Relaxed structures from a DFT study of Au on Si's site at the Frank partial of interstitial type in Si (Fd-3m)

They can include metastable forms and reference structures, such as a clean host or a free molecule. Learned potentials proposed many of the starting structures, and made any amorphous part.

The defect in the dipole's cell (AuSi623, net moment 1 μB), relaxed in r2SCAN:
624
Lattice="20.0514 -20.3168 -0.0005 20.2121 20.3168 -0.0013 0 0 15.3992" pbc="T T T"
Si 25.358 -12.394 0.019
Si 18.652 -9.757 0.019
Si 14.12 -9.158 0.008
Si 20.901 -9.009 0.037
Si 14.138 -6.768 0.044
Si 25.569 6.787 0.033
Si 18.798 9.018 0.035
Si 25.582 9.181 -0.001
Si 21.047 9.768 0.015
Si 14.332 12.397 0.019
Si 25.374 -10.05 0.052
Si 27.66 -9.523 0.093
Si 27.658 -7.141 0.104
Si 20.93 -6.657 0.072
Si 29.92 -6.55 0.107
Si 23.211 -5.97 0.088
Si 16.374 -5.896 0.065
Si 29.953 -4.148 0.132
Si 23.265 -3.592 0.121
Si 16.389 -3.517 0.113
Si 25.561 -2.898 0.136
Si 11.801 -2.812 0.12
Si 18.669 -2.738 0.119
Si 21.048 2.748 0.115
Si 27.925 2.838 0.099
Si 23.328 3.527 0.101
Si 16.455 3.601 0.132
Si 23.336 5.909 0.056
Si 16.497 5.977 0.093
Si 9.776 6.558 0.127
Si 18.776 6.667 0.072
Si 12.041 7.139 0.112
Si 12.037 9.521 0.093
Si 14.321 10.053 0.054
Si 25.635 -0.478 0.215
Si 18.724 -0.366 0.18
Si 21.005 0.375 0.173
Si 14.167 2.892 0.162
Si 9.756 4.161 0.174
Si 27.943 0.334 0.315
Si 14.177 0.472 0.275
Si 11.914 -0.296 0.426
Si 8.291 -1.339 1.476
Si 31.509 1.424 1.526
Si 6.003 -1.136 1.603
Si 33.729 -1.113 1.718
Si 5.946 1.125 1.662
Si 33.755 1.157 1.691
Si 3.835 1.955 1.747
Si 37.787 1.98 1.742
Si 22.069 18.35 1.74
Si 19.725 -19.146 1.759
Si 17.554 -15.994 1.847
Si 6.382 -4.766 1.843
Si 8.501 -3.634 1.842
Si 35.834 -1.955 1.771
Si 22.124 16.008 1.839
Si 19.918 19.158 1.761
Si 24.114 -16.062 1.875
Si 19.75 -15.204 1.862
Si 26.441 -13.253 1.943
Si 13.096 -13.18 1.88
Si 19.753 -12.872 1.902
Si 15.275 -12.215 1.896
Si 21.989 -12.144 1.921
Si 15.282 -9.861 1.93
Si 10.81 -9.568 1.896
Si 17.509 -9.01 1.948
Si 10.858 -7.189 1.891
Si 33.335 -4.754 1.916
Si 35.628 -4.256 1.88
Si 31.224 3.698 1.868
Si 6.359 4.738 1.9
Si 33.322 4.818 1.856
Si 28.843 7.222 1.888
Si 22.196 9.029 1.942
Si 28.888 9.6 1.893
Si 24.424 9.889 1.921
Si 17.702 12.153 1.919
Si 24.429 12.246 1.887
Si 19.936 12.881 1.898
Si 26.612 13.226 1.867
Si 19.931 15.213 1.858
Si 28.74 -10.443 2.022
Si 22.014 -9.808 1.959
Si 24.29 -9.181 1.979
Si 30.999 -7.492 2.02
Si 24.316 -6.817 2.01
Si 17.527 -6.65 1.986
Si 26.598 -6.199 2.031
Si 12.98 -6.029 1.972
Si 19.791 -5.877 2
Si 12.97 -3.593 2.035
Si 19.828 -3.514 2.037
Si 22.12 -2.786 2.047
Si 15.232 -2.736 2.045
Si 24.492 2.747 2.027
Si 19.891 3.527 2.036
Si 26.747 3.614 2.013
Si 19.92 5.891 1.998
Si 26.728 6.052 1.962
Si 13.108 6.204 2.04
Si 22.183 6.666 1.978
Si 15.389 6.823 2.015
Si 8.694 7.494 2.037
Si 15.409 9.187 1.981
Si 17.684 9.817 1.957
Si 10.955 10.444 2.019
Si 13.255 13.244 1.954
Si 26.651 -3.791 2.058
Si 28.93 -3.135 2.096
Si 22.175 -0.41 2.088
Si 24.463 0.347 2.114
Si 17.58 0.42 2.112
Si 17.602 2.796 2.058
Si 10.791 3.154 2.134
Si 13.071 3.797 2.077
Si 15.31 -0.341 2.17
Si 28.888 -0.692 2.373
Si 10.872 0.716 2.427
Si 8.817 -0.069 3.339
Si 30.91 0.124 3.343
Si 5.022 -1.925 3.55
Si 32.546 -1.569 3.645
Si 7.141 1.594 3.585
Si 34.705 1.953 3.62
Si 20.744 -18.343 3.691
Si 2.864 -1.159 3.656
Si 36.836 -1.144 3.692
Si 2.831 1.155 3.671
Si 36.842 1.172 3.69
Si 18.921 18.349 3.699
Si 20.826 -16.001 3.784
Si 23.044 -15.264 3.803
Si 16.472 -15.219 3.782
Si 16.437 -12.898 3.818
Si 23.078 -12.95 3.843
Si 18.649 -12.094 3.832
Si 11.958 -10.223 3.823
Si 9.707 -6.537 3.806
Si 5.177 -4.215 3.759
Si 9.726 -4.147 3.791
Si 32.259 -3.863 3.824
Si 7.441 3.879 3.822
Si 29.972 4.19 3.793
Si 34.519 4.245 3.771
Si 29.987 6.574 3.808
Si 32.125 7.731 3.804
Si 25.581 9.183 3.849
Si 27.74 10.256 3.817
Si 21.049 12.11 3.827
Si 27.783 12.62 3.798
Si 23.261 12.92 3.808
Si 16.615 12.952 3.846
Si 23.221 15.242 3.769
Si 16.645 15.266 3.808
Si 18.86 16.007 3.783
Si 25.358 -12.393 3.868
Si 25.375 -10.048 3.902
Si 18.655 -9.754 3.87
Si 27.661 -9.52 3.943
Si 14.12 -9.159 3.857
Si 20.903 -9.007 3.887
Si 14.138 -6.768 3.893
Si 20.93 -6.656 3.922
Si 23.209 -5.968 3.937
Si 16.374 -5.896 3.914
Si 23.327 3.526 3.946
Si 23.335 5.909 3.904
Si 16.497 5.977 3.943
Si 18.776 6.667 3.92
Si 25.567 6.79 3.882
Si 18.798 9.018 3.885
Si 12.037 9.522 3.941
Si 21.047 9.769 3.864
Si 14.324 10.046 3.909
Si 14.338 12.387 3.876
Si 27.66 -7.136 3.954
Si 29.924 -6.552 3.96
Si 29.944 -4.152 3.996
Si 23.26 -3.592 3.97
Si 16.39 -3.516 3.962
Si 25.548 -2.883 3.989
Si 11.8 -2.812 3.97
Si 18.671 -2.737 3.966
Si 18.731 -0.366 4.022
Si 21.015 0.375 4.008
Si 21.048 2.748 3.961
Si 27.91 2.838 3.951
Si 14.167 2.892 4.01
Si 16.455 3.601 3.98
Si 9.755 4.16 4.024
Si 9.776 6.557 3.977
Si 12.04 7.139 3.961
Si 25.55 -0.46 4.09
Si 14.177 0.471 4.122
Si 27.811 0.316 4.217
Si 11.914 -0.297 4.274
Si 8.286 -1.339 5.326
Si 31.398 1.367 5.333
Si 5.996 -1.136 5.456
Si 5.937 1.125 5.516
Si 33.683 1.16 5.497
Si 19.758 -19.148 5.628
Si 35.843 -1.946 5.62
Si 33.739 -1.103 5.573
Si 3.824 1.953 5.604
Si 37.832 1.983 5.62
Si 22.077 18.347 5.596
Si 19.929 19.157 5.622
Si 24.112 -16.064 5.726
Si 17.563 -15.991 5.701
Si 19.756 -15.201 5.716
Si 13.084 -13.198 5.726
Si 15.267 -12.226 5.745
Si 10.81 -9.568 5.746
Si 10.857 -7.189 5.741
Si 6.381 -4.765 5.694
Si 35.626 -4.248 5.728
Si 8.5 -3.634 5.692
Si 31.194 3.664 5.693
Si 33.311 4.793 5.701
Si 28.838 7.226 5.738
Si 28.886 9.603 5.743
Si 24.428 12.248 5.738
Si 26.61 13.227 5.718
Si 19.934 15.212 5.713
Si 22.128 16.006 5.691
Si 26.44 -13.253 5.793
Si 19.757 -12.87 5.754
Si 21.991 -12.143 5.772
Si 15.277 -9.869 5.779
Si 22.013 -9.808 5.809
Si 24.289 -9.182 5.829
Si 17.505 -9.015 5.797
Si 17.523 -6.654 5.835
Si 12.98 -6.029 5.822
Si 19.786 -5.881 5.85
Si 33.331 -4.733 5.75
Si 6.358 4.737 5.75
Si 19.919 5.891 5.848
Si 26.721 6.052 5.811
Si 22.181 6.666 5.826
Si 22.195 9.029 5.791
Si 15.411 9.182 5.834
Si 17.686 9.814 5.809
Si 24.422 9.891 5.771
Si 17.705 12.15 5.773
Si 19.939 12.88 5.75
Si 13.253 13.257 5.795
Si 28.741 -10.443 5.871
Si 31.001 -7.494 5.873
Si 24.312 -6.818 5.86
Si 26.593 -6.201 5.88
Si 26.631 -3.793 5.908
Si 12.97 -3.593 5.884
Si 19.821 -3.517 5.887
Si 22.11 -2.787 5.897
Si 15.233 -2.736 5.894
Si 22.138 -0.411 5.948
Si 24.477 2.749 5.88
Si 17.601 2.796 5.906
Si 19.89 3.526 5.883
Si 26.735 3.614 5.864
Si 13.072 3.796 5.926
Si 13.109 6.203 5.889
Si 15.39 6.82 5.867
Si 8.694 7.494 5.886
Si 10.956 10.442 5.869
Si 28.909 -3.147 5.953
Si 15.312 -0.341 6.017
Si 17.581 0.42 5.956
Si 24.404 0.351 5.985
Si 10.792 3.153 5.983
Si 28.826 -0.705 6.223
Si 10.875 0.715 6.275
Si 8.821 -0.07 7.186
Si 30.859 0.086 7.177
Si 5.019 -1.926 7.406
Si 7.147 1.595 7.431
Si 34.652 1.947 7.444
Si 32.525 -1.578 7.48
Si 2.86 -1.16 7.517
Si 36.83 -1.142 7.548
Si 2.83 1.154 7.538
Si 36.802 1.173 7.523
Si 20.743 -18.345 7.568
Si 20.826 -16.002 7.638
Si 16.466 -15.226 7.631
Si 5.177 -4.215 7.611
Si 9.727 -4.147 7.64
Si 29.965 4.178 7.634
Si 34.509 4.24 7.62
Si 27.783 12.62 7.648
Si 23.221 15.242 7.623
Si 18.856 16.01 7.633
Si 18.916 18.353 7.555
Si 23.044 -15.265 7.654
Si 23.077 -12.951 7.694
Si 16.432 -12.904 7.667
Si 25.357 -12.395 7.719
Si 18.644 -12.098 7.682
Si 11.957 -10.228 7.672
Si 18.651 -9.757 7.719
Si 14.118 -9.162 7.707
Si 20.899 -9.01 7.736
Si 14.137 -6.77 7.743
Si 9.707 -6.537 7.655
Si 32.25 -3.872 7.67
Si 7.442 3.88 7.671
Si 29.987 6.568 7.651
Si 25.563 6.791 7.732
Si 32.124 7.725 7.652
Si 18.799 9.017 7.737
Si 25.579 9.183 7.699
Si 21.047 9.767 7.715
Si 27.738 10.256 7.667
Si 21.049 12.109 7.679
Si 14.335 12.397 7.721
Si 23.261 12.92 7.66
Si 16.614 12.956 7.695
Si 16.64 15.271 7.656
Si 25.373 -10.051 7.752
Si 27.659 -9.524 7.792
Si 27.655 -7.141 7.802
Si 20.925 -6.659 7.772
Si 29.919 -6.56 7.81
Si 23.204 -5.972 7.787
Si 16.372 -5.898 7.764
Si 29.936 -4.162 7.845
Si 23.248 -3.596 7.821
Si 16.387 -3.518 7.812
Si 25.533 -2.888 7.84
Si 11.802 -2.812 7.819
Si 18.666 -2.739 7.817
Si 21.04 2.748 7.813
Si 27.896 2.831 7.799
Si 23.317 3.53 7.798
Si 16.457 3.599 7.831
Si 23.33 5.911 7.756
Si 16.498 5.974 7.793
Si 9.777 6.557 7.826
Si 18.777 6.665 7.772
Si 12.042 7.137 7.81
Si 12.039 9.518 7.79
Si 14.323 10.052 7.755
Si 25.519 -0.465 7.939
Si 18.714 -0.367 7.876
Si 20.988 0.376 7.865
Si 14.169 2.892 7.86
Si 9.756 4.16 7.873
Si 14.181 0.471 7.972
Si 11.918 -0.296 8.123
Si 27.776 0.307 8.065
Si 31.377 1.37 9.149
Si 8.293 -1.339 9.175
Si 6.005 -1.136 9.305
Si 33.657 1.16 9.342
Si 33.704 -1.103 9.423
Si 5.952 1.125 9.365
Si 19.705 -19.147 9.486
Si 6.383 -4.766 9.544
Si 8.502 -3.634 9.542
Si 35.815 -1.941 9.471
Si 3.843 1.954 9.453
Si 37.76 1.974 9.483
Si 31.186 3.663 9.535
Si 22.123 16.008 9.542
Si 22.061 18.35 9.453
Si 19.907 19.158 9.485
Si 24.115 -16.062 9.576
Si 17.55 -15.998 9.554
Si 19.747 -15.207 9.566
Si 26.441 -13.254 9.642
Si 13.081 -13.203 9.576
Si 19.749 -12.876 9.604
Si 15.264 -12.229 9.595
Si 21.985 -12.148 9.622
Si 15.274 -9.872 9.629
Si 10.809 -9.57 9.594
Si 17.503 -9.018 9.647
Si 10.857 -7.191 9.59
Si 33.325 -4.732 9.6
Si 35.619 -4.246 9.577
Si 6.36 4.737 9.6
Si 33.305 4.787 9.553
Si 28.837 7.219 9.584
Si 22.196 9.028 9.643
Si 28.886 9.599 9.591
Si 24.423 9.889 9.622
Si 17.701 12.153 9.624
Si 24.429 12.246 9.588
Si 19.936 12.882 9.601
Si 26.612 13.226 9.568
Si 13.25 13.256 9.644
Si 19.93 15.214 9.563
Si 28.74 -10.446 9.72
Si 22.009 -9.813 9.658
Si 24.284 -9.187 9.678
Si 31.001 -7.506 9.717
Si 24.307 -6.824 9.709
Si 17.521 -6.656 9.685
Si 26.587 -6.209 9.729
Si 12.98 -6.03 9.671
Si 19.783 -5.884 9.7
Si 12.97 -3.594 9.734
Si 19.816 -3.52 9.738
Si 22.103 -2.791 9.749
Si 15.232 -2.736 9.745
Si 24.468 2.746 9.729
Si 19.89 3.526 9.738
Si 26.725 3.612 9.713
Si 19.919 5.89 9.7
Si 26.718 6.05 9.659
Si 13.109 6.203 9.739
Si 22.182 6.666 9.68
Si 15.39 6.821 9.714
Si 8.694 7.492 9.735
Si 15.41 9.184 9.68
Si 17.684 9.817 9.659
Si 10.957 10.435 9.716
Si 26.623 -3.803 9.754
Si 28.898 -3.158 9.796
Si 22.121 -0.414 9.797
Si 24.38 0.348 9.833
Si 17.58 0.419 9.814
Si 17.601 2.795 9.759
Si 10.792 3.153 9.833
Si 13.072 3.796 9.776
Si 15.31 -0.341 9.871
Si 28.803 -0.713 10.044
Si 10.878 0.715 10.125
Si 8.825 -0.071 11.037
Si 30.818 0.107 10.998
Si 5.026 -1.927 11.252
Si 32.48 -1.569 11.336
Si 7.153 1.594 11.284
Si 34.541 1.915 11.349
Si 20.748 -18.345 11.397
Si 2.869 -1.159 11.36
Si 36.778 -1.146 11.416
Si 2.835 1.154 11.374
Si 36.722 1.169 11.399
Si 18.878 18.356 11.414
Si 20.825 -16.003 11.486
Si 23.043 -15.265 11.503
Si 16.452 -15.237 11.482
Si 23.076 -12.952 11.543
Si 16.422 -12.912 11.518
Si 18.637 -12.104 11.532
Si 11.957 -10.226 11.521
Si 9.708 -6.538 11.505
Si 5.177 -4.216 11.46
Si 9.728 -4.147 11.49
Si 32.241 -3.871 11.518
Si 7.444 3.88 11.521
Si 29.956 4.177 11.476
Si 34.491 4.22 11.477
Si 29.988 6.569 11.5
Si 32.123 7.727 11.502
Si 25.581 9.181 11.549
Si 27.741 10.252 11.517
Si 21.049 12.109 11.528
Si 27.785 12.617 11.497
Si 23.261 12.92 11.509
Si 16.609 12.96 11.546
Si 23.221 15.241 11.471
Si 16.634 15.276 11.508
Si 18.85 16.011 11.483
Si 25.355 -12.397 11.568
Si 25.371 -10.055 11.601
Si 18.647 -9.763 11.569
Si 27.656 -9.529 11.641
Si 14.119 -9.161 11.557
Si 20.896 -9.015 11.586
Si 14.137 -6.77 11.593
Si 20.922 -6.664 11.621
Si 23.2 -5.979 11.637
Si 16.373 -5.897 11.615
Si 27.889 2.826 11.643
Si 23.334 5.909 11.608
Si 16.497 5.976 11.643
Si 18.776 6.666 11.622
Si 25.567 6.789 11.584
Si 18.799 9.017 11.586
Si 12.038 9.52 11.642
Si 21.047 9.768 11.565
Si 14.322 10.05 11.602
Si 14.333 12.392 11.569
Si 27.652 -7.149 11.65
Si 29.919 -6.579 11.651
Si 29.933 -4.19 11.676
Si 23.244 -3.604 11.67
Si 16.388 -3.518 11.663
Si 25.529 -2.903 11.689
Si 11.801 -2.812 11.669
Si 18.668 -2.739 11.669
Si 18.722 -0.367 11.733
Si 21.002 0.375 11.728
Si 21.045 2.748 11.667
Si 14.168 2.892 11.711
Si 23.324 3.527 11.655
Si 16.456 3.601 11.682
Si 9.757 4.161 11.723
Si 9.777 6.558 11.676
Si 12.042 7.138 11.661
Si 25.495 -0.483 11.772
Si 14.179 0.471 11.824
Si 27.732 0.296 11.871
Si 11.916 -0.296 11.975
Si 8.293 -1.34 13.025
Si 31.154 1.344 13.038
Si 6.005 -1.137 13.153
Si 5.948 1.125 13.212
Si 33.472 1.144 13.249
Si 19.729 -19.148 13.314
Si 35.733 -1.925 13.339
Si 33.587 -1.121 13.33
Si 3.837 1.954 13.298
Si 37.792 1.975 13.301
Si 22.071 18.347 13.292
Si 19.921 19.157 13.317
Si 24.114 -16.063 13.425
Si 17.552 -15.999 13.399
Si 19.748 -15.206 13.414
Si 13.076 -13.199 13.428
Si 15.26 -12.228 13.445
Si 10.811 -9.57 13.445
Si 10.858 -7.191 13.44
Si 6.383 -4.766 13.393
Si 33.322 -4.742 13.445
Si 35.61 -4.239 13.427
Si 8.502 -3.635 13.392
Si 31.164 3.665 13.387
Si 6.359 4.737 13.45
Si 33.291 4.789 13.399
Si 28.846 7.217 13.439
Si 28.889 9.596 13.441
Si 24.429 12.246 13.437
Si 19.936 12.882 13.449
Si 26.612 13.225 13.417
Si 19.929 15.214 13.41
Si 22.124 16.006 13.39
Si 26.441 -13.254 13.492
Si 19.75 -12.875 13.452
Si 21.985 -12.149 13.47
Si 15.275 -9.87 13.479
Si 22.008 -9.814 13.508
Si 24.283 -9.19 13.528
Si 17.503 -9.016 13.497
Si 17.523 -6.654 13.536
Si 12.98 -6.029 13.521
Si 19.92 5.891 13.549
Si 26.728 6.049 13.51
Si 22.182 6.666 13.529
Si 22.196 9.029 13.492
Si 15.409 9.186 13.531
Si 17.684 9.816 13.507
Si 24.423 9.889 13.472
Si 17.702 12.152 13.47
Si 13.246 13.251 13.489
Si 28.739 -10.445 13.571
Si 30.996 -7.5 13.573
Si 24.306 -6.829 13.558
Si 26.585 -6.22 13.579
Si 19.787 -5.881 13.551
Si 26.629 -3.82 13.601
Si 12.97 -3.593 13.584
Si 19.823 -3.517 13.589
Si 28.905 -3.18 13.608
Si 22.113 -2.789 13.602
Si 15.232 -2.736 13.595
Si 24.487 2.744 13.583
Si 17.601 2.796 13.609
Si 19.89 3.526 13.588
Si 26.744 3.612 13.569
Si 13.072 3.797 13.627
Si 13.108 6.204 13.59
Si 15.389 6.823 13.565
Si 8.694 7.492 13.585
Si 10.954 10.439 13.569
Si 28.849 -0.755 13.73
Si 22.152 -0.412 13.659
Si 15.31 -0.341 13.721
Si 24.429 0.344 13.7
Si 17.579 0.42 13.665
Si 10.792 3.154 13.683
Si 10.876 0.716 13.975
Si 8.822 -0.07 14.887
Si 5.024 -1.926 15.1
Au 30.652 0.135 15.056
Si 7.149 1.595 15.131
Si 34.603 1.939 15.124
Si 20.746 -18.344 15.241
Si 2.867 -1.159 15.206
Si 36.805 -1.143 15.234
Si 2.833 1.154 15.222
Si 36.766 1.173 15.203
Si 18.898 18.354 15.241
Si 20.826 -16.002 15.333
Si 16.456 -15.228 15.327
Si 5.177 -4.215 15.308
Si 9.727 -4.147 15.34
Si 32.409 -1.594 15.28
Si 34.497 4.235 15.316
Si 27.785 12.617 15.347
Si 23.221 15.242 15.32
Si 16.635 15.271 15.35
Si 18.851 16.011 15.33
Si 23.044 -15.264 15.352
Si 23.077 -12.95 15.392
Si 16.429 -12.905 15.365
Si 18.642 -12.098 15.38
Si 11.959 -10.223 15.372
Si 9.708 -6.538 15.355
Si 32.284 -3.893 15.387
Si 7.442 3.88 15.371
Si 29.986 4.18 15.356
Si 29.998 6.568 15.359
Si 32.126 7.732 15.357
Si 27.742 10.253 15.366
Si 21.049 12.109 15.376
Si 23.261 12.92 15.358
Si 16.61 12.957 15.39
